Relaxed crystal structures

MgWAg2 (P4/nmm), relaxed in r2SCAN:
{"group": "P4/nmm", "origin": 2, "cell": {"a": 3.308, "c": 12.65}, "sites": [["Mg", "2c", 0.25, 0.25, 0.1896], ["W", "2c", 0.25, 0.25, 0.9536], ["Ag", "2c", 0.25, 0.25, 0.4378], ["Ag", "2c", 0.25, 0.25, 0.6922]]}

MgWAg2 (Fm-3m), relaxed in r2SCAN:
{"group": "Fm-3m", "cell": {"a": 6.525}, "sites": [["Mg", "4a", 0, 0, 0], ["W", "4b", 0.5, 0.5, 0.5], ["Ag", "8c", 0.25, 0.25, 0.25]]}

MgWAg2 (P4/nmm), relaxed in r2SCAN:
{"group": "P4/nmm", "origin": 2, "cell": {"a": 3.198, "c": 134.147}, "sites": [["W", "2c", 0.25, 0.25, 0.0058], ["W", "2c", 0.75, 0.75, 0.0176], ["W", "2c", 0.25, 0.25, 0.0293], ["W", "2c", 0.75, 0.75, 0.0411], ["W", "2c", 0.25, 0.25, 0.0528], ["W", "2c", 0.75, 0.75, 0.0645], ["W", "2c", 0.25, 0.25, 0.0763], ["W", "2c", 0.75, 0.75, 0.0879], ["W", "2c", 0.25, 0.25, 0.0999], ["W", "2c", 0.75, 0.75, 0.1106], ["Mg", "2c", 0.25, 0.25, 0.1239], ["Ag", "2c", 0.75, 0.75, 0.1363], ["Ag", "2c", 0.25, 0.25, 0.1494], ["Mg", "2c", 0.75, 0.75, 0.1619], ["Ag", "2c", 0.25, 0.25, 0.1745], ["Ag", "2c", 0.75, 0.75, 0.1875], ["Mg", "2c", 0.25, 0.25, 0.2001], ["Ag", "2c", 0.75, 0.75, 0.2127], ["Ag", "2c", 0.25, 0.25, 0.2257], ["Mg", "2c", 0.75, 0.75, 0.2383], ["Ag", "2c", 0.25, 0.25, 0.251], ["Ag", "2c", 0.75, 0.75, 0.264], ["Mg", "2c", 0.25, 0.25, 0.2766], ["Ag", "2c", 0.75, 0.75, 0.2893], ["Ag", "2c", 0.25, 0.25, 0.3023], ["Mg", "2c", 0.75, 0.75, 0.3149], ["Ag", "2c", 0.25, 0.25, 0.3276], ["Ag", "2c", 0.75, 0.75, 0.3406], ["Mg", "2c", 0.25, 0.25, 0.3532], ["Ag", "2c", 0.75, 0.75, 0.3659], ["Ag", "2c", 0.25, 0.25, 0.3788], ["Mg", "2c", 0.75, 0.75, 0.3915], ["Ag", "2c", 0.25, 0.25, 0.4042], ["Ag", "2c", 0.75, 0.75, 0.4172], ["Mg", "2c", 0.25, 0.25, 0.4298], ["Ag", "2c", 0.75, 0.75, 0.4425], ["Ag", "2c", 0.25, 0.25, 0.4554], ["Mg", "2c", 0.75, 0.75, 0.4681], ["Ag", "2c", 0.25, 0.25, 0.4808], ["Ag", "2c", 0.75, 0.75, 0.4936]]}

MgWAg2 (P2/m), relaxed in r2SCAN:
{"group": "P2/m", "cell": {"a": 4.583, "b": 3.209, "c": 92.653, "beta": 90.15}, "sites": [["W", "2m", 0.2506, 0, 0.0119], ["W", "2n", 0.7506, 0.5, 0.0119], ["W", "2m", 0.7518, 0, 0.0357], ["W", "2n", 0.2518, 0.5, 0.0357], ["W", "2m", 0.2531, 0, 0.0596], ["W", "2n", 0.7532, 0.5, 0.0596], ["W", "2m", 0.754, 0, 0.0835], ["W", "2n", 0.2542, 0.5, 0.0834], ["W", "2m", 0.2541, 0, 0.1067], ["W", "2n", 0.7543, 0.5, 0.1069], ["Ag", "2m", 0.798, 0, 0.1325], ["Ag", "2n", 0.2993, 0.5, 0.1321], ["Mg", "2m", 0.2259, 0, 0.1569], ["Ag", "2n", 0.725, 0.5, 0.158], ["Mg", "2m", 0.7203, 0, 0.1833], ["Ag", "2n", 0.221, 0.5, 0.1823], ["Ag", "2m", 0.1433, 0, 0.2082], ["Ag", "2n", 0.6405, 0.5, 0.2083], ["Mg", "2m", 0.725, 0, 0.2333], ["Ag", "2n", 0.225, 0.5, 0.234], ["Mg", "2m", 0.2326, 0, 0.2593], ["Ag", "2n", 0.7324, 0.5, 0.2586], ["Ag", "2m", 0.8156, 0, 0.2843], ["Ag", "2n", 0.3182, 0.5, 0.2843], ["Mg", "2m", 0.2354, 0, 0.3094], ["Ag", "2n", 0.7351, 0.5, 0.3101], ["Mg", "2m", 0.7305, 0, 0.3354], ["Ag", "2n", 0.2306, 0.5, 0.3347], ["Ag", "2m", 0.1499, 0, 0.3604], ["Ag", "2n", 0.6473, 0.5, 0.3604], ["Mg", "2m", 0.7316, 0, 0.3854], ["Ag", "2n", 0.2319, 0.5, 0.3862], ["Mg", "2m", 0.2387, 0, 0.4115], ["Ag", "2n", 0.7382, 0.5, 0.4107], ["Ag", "2m", 0.8167, 0, 0.4364], ["Ag", "2n", 0.3188, 0.5, 0.4365], ["Mg", "2m", 0.2469, 0, 0.4615], ["Ag", "2n", 0.7465, 0.5, 0.4621], ["Mg", "2m", 0.7479, 0, 0.4874], ["Ag", "2n", 0.2472, 0.5, 0.4871]]}

MgWAg2 (P4/nmm), relaxed in r2SCAN:
{"group": "P4/nmm", "origin": 2, "cell": {"a": 3.189, "c": 135.804}, "sites": [["W", "2c", 0.25, 0.25, 0.0058], ["W", "2c", 0.75, 0.75, 0.0174], ["W", "2c", 0.25, 0.25, 0.029], ["W", "2c", 0.75, 0.75, 0.0407], ["W", "2c", 0.25, 0.25, 0.0523], ["W", "2c", 0.75, 0.75, 0.0639], ["W", "2c", 0.25, 0.25, 0.0755], ["W", "2c", 0.75, 0.75, 0.087], ["W", "2c", 0.25, 0.25, 0.0988], ["W", "2c", 0.75, 0.75, 0.1095], ["Mg", "2c", 0.25, 0.25, 0.1228], ["Ag", "2c", 0.75, 0.75, 0.1353], ["Mg", "2c", 0.25, 0.25, 0.1484], ["Ag", "2c", 0.75, 0.75, 0.1613], ["Mg", "2c", 0.25, 0.25, 0.1741], ["Ag", "2c", 0.75, 0.75, 0.187], ["Mg", "2c", 0.25, 0.25, 0.1999], ["Ag", "2c", 0.75, 0.75, 0.2127], ["Mg", "2c", 0.25, 0.25, 0.2256], ["Ag", "2c", 0.75, 0.75, 0.2385], ["Mg", "2c", 0.25, 0.25, 0.2513], ["Ag", "2c", 0.75, 0.75, 0.2642], ["Mg", "2c", 0.25, 0.25, 0.277], ["Ag", "2c", 0.75, 0.75, 0.2899], ["Mg", "2c", 0.25, 0.25, 0.3028], ["Ag", "2c", 0.75, 0.75, 0.3156], ["Mg", "2c", 0.25, 0.25, 0.3285], ["Ag", "2c", 0.75, 0.75, 0.3414], ["Mg", "2c", 0.25, 0.25, 0.3542], ["Ag", "2c", 0.75, 0.75, 0.3669], ["Ag", "2c", 0.25, 0.25, 0.3797], ["Ag", "2c", 0.75, 0.75, 0.3924], ["Ag", "2c", 0.25, 0.25, 0.405], ["Ag", "2c", 0.75, 0.75, 0.4177], ["Ag", "2c", 0.25, 0.25, 0.4304], ["Ag", "2c", 0.75, 0.75, 0.443], ["Ag", "2c", 0.25, 0.25, 0.4557], ["Ag", "2c", 0.75, 0.75, 0.4684], ["Ag", "2c", 0.25, 0.25, 0.481], ["Ag", "2c", 0.75, 0.75, 0.4937]]}

MgWAg2 (Pmma), relaxed in r2SCAN:
{"group": "Pmma", "cell": {"a": 4.551, "b": 3.179, "c": 56.806}, "sites": [["Mg", "2e", 0.25, 0, 0.0258], ["Mg", "2e", 0.25, 0, 0.28], ["Mg", "2e", 0.25, 0, 0.7708], ["Mg", "2f", 0.25, 0.5, 0.1531], ["Mg", "2f", 0.25, 0.5, 0.6415], ["Mg", "2f", 0.25, 0.5, 0.8984], ["W", "2e", 0.25, 0, 0.4413], ["W", "2e", 0.25, 0, 0.5196], ["W", "2e", 0.25, 0, 0.5973], ["W", "2f", 0.25, 0.5, 0.403], ["W", "2f", 0.25, 0.5, 0.4805], ["W", "2f", 0.25, 0.5, 0.5589], ["Ag", "2e", 0.25, 0, 0.1111], ["Ag", "2e", 0.25, 0, 0.1959], ["Ag", "2e", 0.25, 0, 0.3626], ["Ag", "2e", 0.25, 0, 0.6857], ["Ag", "2e", 0.25, 0, 0.8563], ["Ag", "2e", 0.25, 0, 0.9412], ["Ag", "2f", 0.25, 0.5, 0.0686], ["Ag", "2f", 0.25, 0.5, 0.2383], ["Ag", "2f", 0.25, 0.5, 0.3216], ["Ag", "2f", 0.25, 0.5, 0.7285], ["Ag", "2f", 0.25, 0.5, 0.8138], ["Ag", "2f", 0.25, 0.5, 0.9837]]}

MgWAg2 (Pmma), no spin, relaxed in r2SCAN:
{"group": "Pmma", "cell": {"a": 4.558, "b": 3.177, "c": 94.621}, "sites": [["Mg", "2e", 0.25, 0, 0.0155], ["Ag", "2e", 0.25, 0, 0.0667], ["Ag", "2e", 0.25, 0, 0.1176], ["Mg", "2e", 0.25, 0, 0.1683], ["Ag", "2e", 0.25, 0, 0.2195], ["Ag", "2e", 0.25, 0, 0.2705], ["Mg", "2e", 0.25, 0, 0.3209], ["Ag", "2e", 0.25, 0, 0.3705], ["W", "2e", 0.25, 0, 0.4178], ["W", "2e", 0.25, 0, 0.4647], ["Ag", "2e", 0.25, 0, 0.9647], ["Ag", "2e", 0.25, 0, 0.9138], ["Mg", "2e", 0.25, 0, 0.8626], ["Ag", "2e", 0.25, 0, 0.8119], ["Ag", "2e", 0.25, 0, 0.7609], ["Mg", "2e", 0.25, 0, 0.7096], ["Ag", "2e", 0.25, 0, 0.6585], ["W", "2e", 0.25, 0, 0.6054], ["W", "2e", 0.25, 0, 0.5588], ["W", "2e", 0.25, 0, 0.5117], ["Ag", "2f", 0.25, 0.5, 0.0412], ["Mg", "2f", 0.25, 0.5, 0.0919], ["Ag", "2f", 0.25, 0.5, 0.1431], ["Ag", "2f", 0.25, 0.5, 0.194], ["Mg", "2f", 0.25, 0.5, 0.2447], ["Ag", "2f", 0.25, 0.5, 0.2959], ["Ag", "2f", 0.25, 0.5, 0.3459], ["W", "2f", 0.25, 0.5, 0.3947], ["W", "2f", 0.25, 0.5, 0.4412], ["W", "2f", 0.25, 0.5, 0.4883], ["Ag", "2f", 0.25, 0.5, 0.9903], ["Mg", "2f", 0.25, 0.5, 0.9391], ["Ag", "2f", 0.25, 0.5, 0.8883], ["Ag", "2f", 0.25, 0.5, 0.8374], ["Mg", "2f", 0.25, 0.5, 0.7862], ["Ag", "2f", 0.25, 0.5, 0.7354], ["Ag", "2f", 0.25, 0.5, 0.6842], ["Mg", "2f", 0.25, 0.5, 0.632], ["W", "2f", 0.25, 0.5, 0.5824], ["W", "2f", 0.25, 0.5, 0.5353]]}
